Relaxed structures from a DFT study of Ag on W's site in free-standing monolayer 2H-WSe2

They can include metastable forms and reference structures, such as a clean host or a free molecule. Learned potentials proposed many of the starting structures, and made any amorphous part.

A slab (AgSe72W35, charge +2, net moment 1 μB), relaxed in r2SCAN+rVV10:
108
Lattice="19.7951 0 0 -9.8975 17.143 0 0 0 19" pbc="T T F"
Se 3.28 1.884 7.841
Se 6.602 1.906 7.827
Se 9.899 1.908 7.824
Se 13.195 1.906 7.827
Se 16.517 1.884 7.841
Se 0.001 2.096 7.759
Se -1.67 4.845 7.798
Se 1.672 4.845 7.798
Se 4.957 4.762 7.821
Se 8.252 4.761 7.83
Se 11.546 4.761 7.83
Se 14.84 4.762 7.821
Se -3.308 7.638 7.825
Se 3.31 7.638 7.824
Se 6.607 7.617 7.827
Se 9.899 7.617 7.835
Se 13.19 7.617 7.827
Se 0.001 7.651 7.82
Se -4.943 10.466 7.835
Se -1.646 10.481 7.826
Se 1.648 10.481 7.826
Se 4.945 10.466 7.834
Se 8.256 10.473 7.842
Se 11.542 10.473 7.842
Se -6.553 13.29 7.834
Se -3.278 13.319 7.835
Se 0.001 13.329 7.828
Se 3.28 13.319 7.835
Se 6.555 13.29 7.834
Se -8.11 16.118 7.849
Se 8.112 16.118 7.849
Se -4.878 16.157 7.821
Se -1.634 16.188 7.831
Se 1.636 16.188 7.831
Se 4.88 16.157 7.821
Se 9.899 13.358 7.889
W 6.62 0.002 9.5
W 9.898 0.011 9.499
W 13.177 0.002 9.5
W 4.947 2.858 9.489
W 8.252 2.854 9.496
W 11.545 2.854 9.496
W 14.85 2.858 9.489
W -1.637 2.965 9.46
W 1.639 2.965 9.46
W 0.001 5.748 9.48
W 3.317 5.735 9.489
W 6.599 5.714 9.495
W 9.899 5.712 9.498
W 13.198 5.715 9.495
W 16.48 5.735 9.489
W -1.651 8.584 9.494
W 1.653 8.584 9.494
W 4.959 8.565 9.499
W 8.248 8.565 9.504
W 11.55 8.566 9.504
W 14.838 8.565 9.499
W -3.289 11.418 9.503
W 0.001 11.428 9.5
W 3.291 11.418 9.502
W 6.591 11.404 9.51
W 9.899 11.421 9.519
W 13.206 11.404 9.51
W -8.15 14.229 9.536
W 8.153 14.229 9.536
W -4.918 14.265 9.51
W -1.636 14.281 9.502
W 1.638 14.282 9.502
W 4.921 14.265 9.51
W -6.49 17.092 9.506
W 6.492 17.092 9.506
Ag 9.897 16.896 9.596
Se 3.265 1.901 11.128
Se 16.532 1.901 11.128
Se 0.001 2.039 11.136
Se 6.597 1.913 11.163
Se 9.899 1.911 11.17
Se 13.2 1.913 11.163
Se -1.66 4.823 11.158
Se 1.662 4.823 11.158
Se 4.951 4.759 11.161
Se 8.249 4.76 11.163
Se 11.548 4.76 11.163
Se 14.846 4.759 11.161
Se -3.302 7.629 11.164
Se 0.001 7.637 11.159
Se 3.305 7.629 11.163
Se 6.602 7.61 11.171
Se 9.899 7.61 11.169
Se 13.195 7.61 11.171
Se -4.935 10.456 11.173
Se -1.643 10.474 11.171
Se 1.645 10.474 11.171
Se 4.937 10.456 11.173
Se 8.248 10.46 11.18
Se 11.549 10.46 11.18
Se -6.53 13.271 11.202
Se -3.27 13.317 11.175
Se 0.001 13.327 11.174
Se 3.272 13.317 11.175
Se 6.533 13.271 11.201
Se 9.899 13.339 11.176
Se -8.055 16.088 11.241
Se 8.056 16.088 11.241
Se -4.87 16.165 11.192
Se -1.632 16.191 11.169
Se 1.634 16.191 11.169
Se 4.872 16.165 11.192

A slab (AgSe72W35, charge +2, net moment 3 μB), relaxed in r2SCAN+rVV10:
108
Lattice="19.7951 0 0 -9.8975 17.143 0 0 0 19" pbc="T T F"
Se 6.596 1.91 7.829
Se 9.898 1.909 7.825
Se 13.201 1.91 7.83
Se 0.001 2.133 7.8
Se 4.953 4.762 7.829
Se 8.249 4.76 7.831
Se 11.547 4.759 7.832
Se 14.843 4.762 7.83
Se -1.662 4.86 7.808
Se 1.664 4.86 7.808
Se -3.308 7.643 7.83
Se 3.308 7.643 7.829
Se 6.602 7.613 7.826
Se 9.898 7.608 7.829
Se 13.194 7.612 7.826
Se 0 7.663 7.827
Se -4.945 10.469 7.828
Se -1.649 10.49 7.826
Se 1.649 10.49 7.826
Se 4.945 10.469 7.827
Se 8.245 10.454 7.829
Se 11.551 10.454 7.829
Se -6.56 13.295 7.81
Se -3.286 13.328 7.83
Se 0 13.338 7.826
Se 3.286 13.328 7.831
Se 6.559 13.294 7.811
Se 9.898 13.297 7.833
Se -8.166 16.113 7.844
Se 8.163 16.11 7.843
Se -4.903 16.169 7.81
Se -1.643 16.195 7.832
Se 1.643 16.195 7.832
Se 4.903 16.168 7.81
Se 3.269 1.897 7.854
Se 16.528 1.896 7.856
W 6.602 0.005 9.497
W 9.898 0.013 9.498
W 13.194 0.005 9.498
Ag -0.007 0.155 9.501
W 4.945 2.859 9.497
W 8.249 2.854 9.498
W 11.547 2.854 9.498
W 14.852 2.858 9.499
W -1.655 3.001 9.499
W 1.657 3 9.498
W -3.312 5.74 9.498
W 3.313 5.74 9.498
W 6.597 5.714 9.497
W 9.898 5.71 9.498
W 13.199 5.714 9.498
W 0 5.767 9.498
W -1.654 8.595 9.498
W 1.655 8.595 9.498
W 4.96 8.572 9.498
W 8.247 8.556 9.498
W 11.549 8.557 9.498
W 14.836 8.573 9.498
W -3.297 11.426 9.498
W 0 11.439 9.498
W 3.298 11.426 9.498
W 6.591 11.41 9.498
W 9.898 11.398 9.498
W 13.204 11.411 9.498
W 8.203 14.18 9.498
W 11.592 14.18 9.497
W -4.936 14.279 9.498
W -1.642 14.288 9.498
W 1.642 14.288 9.498
W 4.935 14.278 9.499
W -6.522 17.087 9.498
W 6.523 17.084 9.499
Se 3.27 1.898 11.142
Se 16.528 1.896 11.141
Se -8.167 16.115 11.149
Se 6.596 1.91 11.166
Se 9.898 1.909 11.17
Se 13.2 1.91 11.167
Se 0.001 2.137 11.2
Se 4.953 4.762 11.166
Se 8.249 4.759 11.164
Se 11.547 4.759 11.164
Se 14.843 4.762 11.167
Se -1.663 4.86 11.188
Se 1.664 4.86 11.188
Se -3.308 7.643 11.166
Se 3.308 7.643 11.166
Se 6.602 7.612 11.17
Se 9.898 7.608 11.167
Se 13.194 7.612 11.17
Se 0 7.664 11.168
Se -4.945 10.47 11.168
Se -1.649 10.49 11.169
Se 1.649 10.49 11.169
Se 4.945 10.469 11.169
Se 8.245 10.454 11.167
Se 11.551 10.454 11.167
Se -6.56 13.296 11.185
Se -3.286 13.328 11.165
Se 0 13.338 11.17
Se 3.286 13.328 11.165
Se 6.56 13.294 11.186
Se 9.898 13.297 11.163
Se 8.164 16.111 11.153
Se -4.903 16.169 11.185
Se -1.643 16.195 11.164
Se 1.642 16.195 11.164
Se 4.902 16.168 11.186

A slab (AgSe72W35, charge +2, net moment 1 μB), relaxed in r2SCAN+rVV10:
108
Lattice="19.7951 0 0 -9.8975 17.143 0 0 0 19" pbc="T T F"
Se 6.593 1.909 7.831
Se 9.897 1.909 7.826
Se 13.201 1.91 7.83
Se 0 2.147 7.797
Se 4.951 4.761 7.831
Se 8.248 4.758 7.833
Se 11.547 4.758 7.833
Se 14.843 4.762 7.83
Se -1.663 4.866 7.808
Se 1.663 4.866 7.808
Se -3.308 7.645 7.83
Se 3.308 7.644 7.83
Se 6.601 7.61 7.827
Se 9.898 7.606 7.83
Se 13.195 7.611 7.827
Se 0 7.668 7.828
Se -4.944 10.468 7.829
Se -1.648 10.492 7.827
Se 1.649 10.492 7.827
Se 4.945 10.469 7.828
Se 8.245 10.451 7.829
Se 11.552 10.451 7.83
Se -6.556 13.29 7.808
Se -3.286 13.328 7.833
Se 0 13.34 7.826
Se 3.287 13.329 7.832
Se 6.559 13.294 7.807
Se 9.898 13.293 7.834
Se 8.172 16.113 7.85
Se -4.905 16.168 7.811
Se -1.643 16.195 7.833
Se 1.644 16.196 7.833
Se 4.904 16.169 7.808
Se 3.262 1.894 7.86
Se 16.53 1.897 7.856
Se -8.17 16.105 7.852
W 6.6 0.004 9.499
W 9.898 0.013 9.499
W 13.196 0.005 9.498
Ag 0.011 0.183 9.501
W 4.942 2.857 9.5
W 8.248 2.852 9.499
W 11.547 2.853 9.499
W 14.852 2.858 9.498
W -1.654 3.008 9.499
W 1.652 3.008 9.499
W -3.313 5.742 9.499
W 3.313 5.742 9.499
W 6.595 5.712 9.499
W 9.897 5.708 9.499
W 13.199 5.713 9.499
W 0 5.772 9.499
W -1.655 8.598 9.499
W 1.655 8.598 9.499
W 4.96 8.572 9.498
W 8.246 8.554 9.499
W 11.549 8.554 9.499
W 14.835 8.572 9.499
W -3.297 11.426 9.499
W 0.001 11.44 9.499
W 3.298 11.426 9.498
W 6.592 11.411 9.498
W 9.898 11.394 9.499
W 13.204 11.41 9.5
W 8.2 14.17 9.499
W 11.597 14.169 9.497
W -4.937 14.278 9.5
W -1.641 14.288 9.499
W 1.642 14.289 9.498
W 4.939 14.279 9.497
W -6.524 17.079 9.502
W 6.524 17.082 9.496
Se 3.263 1.895 11.141
Se 16.53 1.895 11.139
Se -8.167 16.108 11.149
Se 8.177 16.111 11.14
Se 6.593 1.909 11.167
Se 9.898 1.909 11.171
Se 13.202 1.909 11.167
Se -0.002 2.15 11.203
Se 4.951 4.761 11.168
Se 8.248 4.758 11.165
Se 11.547 4.758 11.165
Se 14.844 4.761 11.167
Se -1.664 4.866 11.19
Se 1.663 4.866 11.19
Se -3.308 7.644 11.168
Se 3.309 7.645 11.167
Se 6.601 7.611 11.171
Se 9.897 7.606 11.168
Se 13.194 7.611 11.171
Se 0 7.668 11.17
Se -4.944 10.469 11.17
Se -1.648 10.492 11.171
Se 1.65 10.492 11.17
Se 4.945 10.469 11.168
Se 8.244 10.452 11.167
Se 11.551 10.451 11.168
Se -6.558 13.293 11.19
Se -3.285 13.328 11.166
Se 0.001 13.34 11.171
Se 3.287 13.329 11.164
Se 6.558 13.292 11.189
Se 9.898 13.293 11.163
Se -4.903 16.168 11.189
Se -1.643 16.196 11.165
Se 1.644 16.196 11.164
Se 4.907 16.169 11.187

A slab (AgSe72W35, charge +2, net moment 1 μB), relaxed in r2SCAN+rVV10:
108
Lattice="19.7951 0 0 -9.8975 17.143 0 0 0 19" pbc="T T F"
Se 6.591 1.906 7.829
Se 9.895 1.906 7.825
Se 13.199 1.906 7.831
Se -0.003 2.141 7.798
Se 4.949 4.758 7.828
Se 8.245 4.755 7.831
Se 11.545 4.755 7.832
Se 14.841 4.758 7.83
Se -1.666 4.862 7.807
Se 1.66 4.862 7.807
Se -3.311 7.641 7.829
Se 3.306 7.641 7.829
Se 6.598 7.608 7.825
Se 9.895 7.603 7.829
Se 13.192 7.607 7.826
Se -0.002 7.664 7.827
Se 8.241 10.449 7.829
Se 11.548 10.448 7.829
Se -4.947 10.465 7.827
Se -1.651 10.489 7.826
Se 1.647 10.489 7.826
Se 4.943 10.466 7.828
Se -6.56 13.289 7.807
Se -3.289 13.325 7.831
Se -0.002 13.336 7.826
Se 3.284 13.326 7.832
Se 6.555 13.289 7.808
Se 9.895 13.291 7.834
Se -8.172 16.105 7.849
Se -4.907 16.165 7.808
Se -1.645 16.193 7.832
Se 1.641 16.192 7.833
Se 4.902 16.165 7.81
Se 3.261 1.892 7.856
Se 16.529 1.892 7.858
Se 8.168 16.105 7.852
W 6.597 0.001 9.497
W 9.895 0.01 9.498
W 13.192 0.002 9.499
Ag -0.001 0.177 9.501
W 8.246 2.849 9.497
W 11.544 2.849 9.498
W 4.94 2.855 9.497
W 14.85 2.855 9.499
W -1.656 3.004 9.499
W 1.651 3.004 9.498
W 3.31 5.738 9.497
W 6.593 5.709 9.497
W 9.895 5.705 9.498
W 13.197 5.71 9.498
W 16.48 5.738 9.498
W -0.002 5.768 9.498
W -1.657 8.594 9.498
W 1.652 8.594 9.498
W 4.958 8.569 9.498
W 8.243 8.551 9.498
W 11.547 8.551 9.498
W 14.832 8.569 9.498
W -3.3 11.422 9.497
W -0.002 11.437 9.498
W 3.295 11.423 9.498
W 6.589 11.407 9.499
W 9.895 11.391 9.498
W 13.201 11.407 9.498
W 8.196 14.166 9.499
W 11.594 14.166 9.498
W -4.94 14.276 9.497
W -1.644 14.285 9.498
W 1.639 14.285 9.499
W 4.935 14.275 9.499
W -6.526 17.077 9.497
W 6.52 17.078 9.5
Se 3.261 1.892 11.138
Se 16.529 1.893 11.141
Se -8.173 16.106 11.144
Se 8.169 16.107 11.145
Se 6.591 1.906 11.165
Se 9.895 1.906 11.17
Se 13.198 1.907 11.167
Se -0.002 2.144 11.202
Se 4.949 4.758 11.166
Se 8.245 4.755 11.163
Se 11.544 4.755 11.164
Se 14.841 4.759 11.167
Se -1.666 4.863 11.189
Se 1.661 4.862 11.189
Se -3.311 7.641 11.166
Se 3.306 7.641 11.166
Se 6.598 7.607 11.17
Se 9.895 7.603 11.166
Se 13.192 7.608 11.17
Se -0.002 7.664 11.168
Se 8.242 10.448 11.167
Se 11.549 10.448 11.167
Se -4.947 10.465 11.168
Se -1.651 10.489 11.169
Se 1.646 10.488 11.17
Se 4.942 10.465 11.169
Se -6.56 13.289 11.188
Se -3.289 13.325 11.164
Se -0.003 13.336 11.17
Se 3.283 13.325 11.165
Se 6.555 13.289 11.19
Se 9.896 13.291 11.163
Se -4.907 16.165 11.187
Se -1.646 16.192 11.163
Se 1.64 16.192 11.164
Se 4.901 16.165 11.189

A slab (AgSe72W35, net moment 3 μB), relaxed in r2SCAN+rVV10:
108
Lattice="19.7951 0 0 -9.8975 17.143 0 0 0 19" pbc="T T F"
Se 6.605 1.908 7.839
Se 9.906 1.905 7.837
Se 13.214 1.902 7.839
Se 0.028 2.067 7.823
Se -1.656 4.835 7.829
Se 1.672 4.842 7.824
Se 4.957 4.769 7.836
Se 8.256 4.758 7.839
Se 11.557 4.754 7.841
Se 14.859 4.75 7.838
Se -3.303 7.638 7.836
Se 3.304 7.641 7.832
Se 6.603 7.612 7.837
Se 9.903 7.609 7.838
Se 13.201 7.608 7.838
Se 0 7.651 7.835
Se -4.946 10.47 7.836
Se -1.652 10.484 7.835
Se 1.639 10.481 7.835
Se 4.933 10.459 7.833
Se 8.246 10.458 7.836
Se 11.549 10.462 7.838
Se -6.569 13.304 7.824
Se -3.291 13.327 7.838
Se -0.009 13.332 7.834
Se 3.269 13.315 7.834
Se 6.537 13.269 7.819
Se -8.143 16.134 7.808
Se 8.072 16.057 7.773
Se -4.911 16.175 7.824
Se -1.645 16.191 7.837
Se 1.633 16.185 7.837
Se 4.882 16.155 7.828
Se 3.294 1.91 7.856
Se 16.558 1.871 7.876
Se 9.892 13.321 7.853
W 6.61 -0.001 9.504
W 9.895 0.003 9.504
W 11.558 2.848 9.504
W 14.87 2.846 9.504
W 4.958 2.867 9.504
W 8.258 2.854 9.504
W -1.589 2.96 9.504
W 1.676 2.973 9.504
W -3.307 5.742 9.504
W 6.605 5.712 9.504
W 9.905 5.707 9.504
W 13.209 5.705 9.504
W 0.005 5.761 9.504
W 3.318 5.754 9.504
W -1.652 8.589 9.504
W 1.651 8.587 9.504
W 4.951 8.569 9.504
W 8.251 8.559 9.503
W 11.553 8.559 9.504
W 14.843 8.572 9.504
W -6.591 11.414 9.504
W -3.298 11.426 9.504
W -0.007 11.433 9.505
W 3.286 11.417 9.504
W 6.577 11.393 9.503
W 9.895 11.408 9.503
W -8.197 14.227 9.502
W 8.162 14.188 9.501
W -4.937 14.276 9.504
W -1.647 14.285 9.505
W 1.633 14.279 9.504
W 4.911 14.253 9.503
Ag 9.806 16.914 9.496
W -6.521 17.127 9.503
W 3.277 17.137 9.504
W 6.532 17.051 9.503
Se 16.558 1.87 11.131
Se 3.294 1.909 11.151
Se 6.604 1.909 11.169
Se 9.906 1.905 11.172
Se 13.215 1.902 11.169
Se 0.028 2.07 11.188
Se 14.859 4.75 11.17
Se -1.656 4.835 11.18
Se 1.673 4.842 11.184
Se 4.957 4.769 11.171
Se 8.256 4.758 11.169
Se 11.557 4.754 11.168
Se -3.303 7.638 11.173
Se 3.305 7.641 11.175
Se 6.603 7.613 11.17
Se 9.903 7.609 11.169
Se 13.2 7.609 11.171
Se 0 7.651 11.174
Se -4.947 10.471 11.172
Se -1.652 10.484 11.174
Se 1.64 10.481 11.174
Se 4.934 10.459 11.174
Se 8.246 10.459 11.17
Se 11.548 10.463 11.169
Se -6.571 13.305 11.182
Se -3.292 13.328 11.17
Se -0.009 13.332 11.175
Se 3.27 13.315 11.174
Se 6.538 13.27 11.186
Se 9.892 13.322 11.15
Se -8.147 16.136 11.193
Se 8.076 16.06 11.227
Se -4.912 16.175 11.183
Se -1.645 16.191 11.171
Se 1.633 16.185 11.172
Se 4.883 16.155 11.178

A slab (AgSe72W35, net moment 3 μB), relaxed in r2SCAN+rVV10:
108
Lattice="19.7951 0 0 -9.8975 17.143 0 0 0 19" pbc="T T F"
Se 6.591 1.902 7.837
Se 9.894 1.905 7.838
Se 13.19 1.907 7.84
Se -0.04 2.095 7.802
Se -1.669 4.848 7.814
Se 1.656 4.834 7.823
Se 4.944 4.755 7.837
Se 8.244 4.758 7.841
Se 11.542 4.76 7.841
Se 14.838 4.769 7.839
Se -3.304 7.64 7.836
Se 3.304 7.636 7.837
Se 6.598 7.614 7.838
Se 9.895 7.613 7.84
Se 13.193 7.615 7.839
Se 0.001 7.652 7.837
Se -4.932 10.459 7.836
Se -1.639 10.481 7.837
Se 1.653 10.485 7.837
Se 4.945 10.471 7.837
Se 8.247 10.467 7.84
Se 11.55 10.463 7.839
Se -6.532 13.271 7.813
Se -3.269 13.316 7.838
Se 0.01 13.331 7.837
Se 3.294 13.329 7.841
Se 6.574 13.306 7.835
Se -8.103 16.056 7.801
Se 8.171 16.144 7.821
Se -4.884 16.158 7.824
Se -1.632 16.185 7.838
Se 1.644 16.188 7.838
Se 4.915 16.181 7.836
Se 3.258 1.88 7.868
Se 16.494 1.9 7.857
Se 9.893 13.331 7.857
W 9.9 0.002 9.506
W 13.177 -0.001 9.507
Ag 0.317 0.183 9.497
W 4.937 2.849 9.501
W 8.241 2.851 9.504
W 11.539 2.857 9.506
W 14.836 2.865 9.506
W -1.7 2.989 9.503
W 1.61 2.963 9.5
W -3.312 5.747 9.505
W 3.307 5.735 9.503
W 6.591 5.709 9.504
W 9.894 5.71 9.505
W 13.191 5.715 9.506
W -0.004 5.757 9.504
W -1.651 8.587 9.506
W 1.654 8.588 9.506
W 4.953 8.571 9.505
W 8.245 8.563 9.505
W 11.547 8.564 9.506
W 14.845 8.569 9.507
W -6.575 11.399 9.506
W -3.286 11.417 9.506
W 0.006 11.431 9.507
W 3.298 11.426 9.507
W 6.588 11.41 9.506
W 9.9 11.413 9.505
W -8.158 14.171 9.503
W 8.201 14.249 9.506
W -4.914 14.259 9.504
W -1.632 14.279 9.506
W 1.648 14.284 9.507
W 4.937 14.277 9.507
W -6.527 17.054 9.501
W -3.277 17.137 9.503
W 6.547 17.119 9.506
Se 3.257 1.88 11.133
Se 6.589 1.903 11.168
Se 9.892 1.906 11.172
Se 13.19 1.908 11.172
Se 16.496 1.901 11.153
Se -0.04 2.092 11.199
Se -1.668 4.846 11.194
Se 1.656 4.83 11.181
Se 4.943 4.753 11.168
Se 8.242 4.757 11.168
Se 11.541 4.76 11.171
Se 14.839 4.769 11.172
Se -3.304 7.639 11.177
Se 0.002 7.65 11.174
Se 3.305 7.634 11.172
Se 6.598 7.612 11.172
Se 9.895 7.613 11.171
Se 13.192 7.615 11.173
Se -4.933 10.46 11.177
Se -1.64 10.48 11.177
Se 1.653 10.483 11.176
Se 4.945 10.47 11.175
Se 8.248 10.467 11.172
Se 11.55 10.464 11.172
Se -6.533 13.273 11.195
Se -3.271 13.318 11.173
Se 0.009 13.331 11.177
Se 3.294 13.329 11.174
Se 6.575 13.306 11.178
Se 9.895 13.332 11.152
Se -8.108 16.061 11.197
Se 8.17 16.143 11.191
Se -4.886 16.16 11.181
Se -1.634 16.186 11.172
Se 1.643 16.189 11.175
Se 4.916 16.182 11.177

A slab (AgSe72W35, net moment 5 μB), relaxed in r2SCAN+rVV10:
108
Lattice="19.7951 0 0 -9.8975 17.143 0 0 0 19" pbc="T T F"
Se 6.603 1.906 7.835
Se 9.897 1.907 7.833
Se 13.191 1.906 7.835
Se -0.002 2.035 7.824
Se -1.656 4.818 7.813
Se 1.655 4.817 7.814
Se 4.952 4.765 7.835
Se 8.248 4.762 7.836
Se 11.545 4.762 7.836
Se 14.842 4.765 7.835
Se -3.304 7.63 7.833
Se -0.001 7.64 7.834
Se 3.302 7.629 7.833
Se 6.599 7.617 7.834
Se 9.897 7.617 7.836
Se 13.194 7.618 7.833
Se -4.941 10.467 7.832
Se -1.647 10.478 7.831
Se 1.646 10.478 7.831
Se 4.94 10.467 7.833
Se 8.246 10.471 7.835
Se 11.548 10.471 7.835
Se -6.553 13.299 7.815
Se -3.281 13.322 7.834
Se -0.001 13.329 7.831
Se 3.28 13.322 7.834
Se 6.552 13.3 7.815
Se -8.132 16.123 7.822
Se 8.133 16.126 7.824
Se -4.897 16.167 7.814
Se -1.639 16.188 7.833
Se 1.637 16.188 7.833
Se 4.896 16.167 7.813
Se 3.295 1.902 7.852
Se 16.499 1.902 7.853
Se 9.897 13.338 7.852
W 9.897 0.002 9.5
W 4.955 2.861 9.501
W 8.251 2.857 9.5
W 11.543 2.857 9.5
W 14.838 2.861 9.5
W -1.678 2.958 9.5
W 1.676 2.956 9.5
W -3.304 5.732 9.5
W -0.001 5.74 9.5
W 3.303 5.732 9.5
W 6.599 5.716 9.5
W 9.897 5.714 9.5
W 13.194 5.717 9.5
W -1.653 8.582 9.5
W 1.652 8.581 9.5
W 4.95 8.57 9.5
W 8.246 8.568 9.501
W 11.548 8.568 9.5
W 14.843 8.57 9.5
W -6.585 11.416 9.5
W -3.292 11.42 9.5
W -0.001 11.428 9.5
W 3.291 11.42 9.5
W 6.584 11.416 9.5
W 9.897 11.421 9.501
W -8.175 14.211 9.501
W 8.175 14.212 9.5
W -4.926 14.272 9.5
W -1.639 14.282 9.5
W 1.638 14.282 9.5
W 4.925 14.273 9.5
Ag -9.892 17.139 9.5
W -6.498 17.116 9.501
W -3.282 17.137 9.5
W 3.281 17.137 9.5
W 6.495 17.116 9.5
Se 3.295 1.902 11.148
Se 16.499 1.902 11.147
Se 9.897 13.338 11.149
Se 6.603 1.906 11.166
Se 9.897 1.906 11.167
Se 13.191 1.906 11.165
Se -0.003 2.035 11.177
Se -1.656 4.818 11.186
Se 1.654 4.817 11.186
Se 4.952 4.765 11.166
Se 8.248 4.762 11.165
Se 11.545 4.762 11.165
Se 14.842 4.765 11.165
Se -3.304 7.63 11.167
Se -0.001 7.64 11.166
Se 3.302 7.629 11.168
Se 6.599 7.617 11.167
Se 9.897 7.617 11.165
Se 13.194 7.618 11.167
Se -4.941 10.467 11.168
Se -1.647 10.478 11.169
Se 1.645 10.477 11.169
Se 4.94 10.467 11.168
Se 8.246 10.471 11.165
Se 11.548 10.471 11.165
Se -6.553 13.299 11.186
Se -3.281 13.322 11.166
Se 0 13.329 11.169
Se 3.28 13.322 11.166
Se 6.552 13.3 11.186
Se -8.132 16.123 11.179
Se 8.133 16.126 11.177
Se -4.897 16.167 11.186
Se -1.638 16.187 11.168
Se 1.637 16.188 11.167
Se 4.896 16.167 11.187

A slab (AgSe72W35, net moment 1 μB), relaxed in r2SCAN+rVV10:
108
Lattice="19.7951 0 0 -9.8975 17.143 0 0 0 19" pbc="T T F"
Se 3.31 1.908 7.818
Se 6.611 1.909 7.813
Se 9.898 1.91 7.811
Se 13.186 1.909 7.811
Se 16.49 1.902 7.821
Se 0.002 1.99 7.785
Se -1.662 4.799 7.799
Se 1.664 4.801 7.799
Se 4.958 4.772 7.811
Se 8.252 4.768 7.815
Se 11.544 4.768 7.814
Se 14.839 4.769 7.809
Se -3.302 7.628 7.808
Se 0 7.629 7.808
Se 3.301 7.628 7.81
Se 6.603 7.624 7.816
Se 9.897 7.627 7.82
Se 13.192 7.624 7.815
Se -4.939 10.465 7.816
Se -1.645 10.472 7.811
Se 1.643 10.471 7.811
Se 4.936 10.463 7.817
Se 8.253 10.486 7.823
Se 11.541 10.487 7.823
Se -6.545 13.294 7.808
Se -3.275 13.319 7.816
Se -0.002 13.325 7.811
Se 3.272 13.317 7.814
Se 6.54 13.29 7.807
Se -8.084 16.131 7.805
Se 8.074 16.121 7.795
Se -4.877 16.165 7.799
Se -1.632 16.186 7.811
Se 1.63 16.186 7.809
Se 4.877 16.163 7.799
Se 9.896 13.386 7.872
W 3.43 -0.001 9.482
W 9.897 0.004 9.479
W -1.655 2.907 9.46
W 1.66 2.909 9.459
W 4.962 2.868 9.476
W 8.254 2.862 9.48
W 11.542 2.861 9.478
W 14.836 2.865 9.475
W -3.309 5.733 9.475
W 0 5.729 9.47
W 3.31 5.734 9.477
W 6.603 5.721 9.481
W 9.898 5.719 9.481
W 13.193 5.72 9.478
W -4.948 8.567 9.48
W -1.65 8.574 9.478
W 1.649 8.573 9.479
W 4.947 8.566 9.482
W 8.247 8.579 9.486
W 11.548 8.579 9.484
W -6.582 11.41 9.487
W -3.287 11.417 9.482
W -0.001 11.423 9.48
W 3.284 11.416 9.482
W 6.58 11.409 9.487
W 9.897 11.439 9.493
W -8.125 14.265 9.501
W -4.914 14.265 9.486
W -1.636 14.282 9.481
W 1.633 14.281 9.48
W 4.91 14.263 9.485
W 8.121 14.261 9.5
Ag 9.876 16.743 9.53
W -3.267 17.14 9.481
W 3.266 17.139 9.478
W 6.468 17.135 9.485
Se 3.3 1.916 11.126
Se 6.608 1.912 11.145
Se 9.899 1.91 11.147
Se 13.189 1.91 11.143
Se 16.497 1.913 11.125
Se 0.002 1.952 11.116
Se -1.657 4.788 11.139
Se 1.657 4.788 11.139
Se 4.954 4.769 11.145
Se 8.251 4.766 11.146
Se 11.546 4.766 11.145
Se 14.842 4.768 11.143
Se -3.299 7.623 11.147
Se -0.001 7.622 11.143
Se 3.297 7.623 11.149
Se 6.6 7.62 11.15
Se 9.898 7.623 11.148
Se 13.195 7.62 11.148
Se -1.643 10.468 11.15
Se 1.641 10.468 11.15
Se 9.896 13.378 11.127
Se 1.63 16.188 11.149
Se -4.934 10.46 11.151
Se 4.931 10.46 11.151
Se 8.248 10.48 11.154
Se 11.546 10.48 11.153
Se -6.532 13.284 11.173
Se -3.27 13.318 11.151
Se -0.001 13.324 11.15
Se 3.267 13.317 11.151
Se 6.527 13.281 11.174
Se -8.056 16.116 11.204
Se 8.038 16.106 11.215
Se -4.875 16.17 11.168
Se -1.631 16.188 11.15
Se 4.869 16.167 11.166
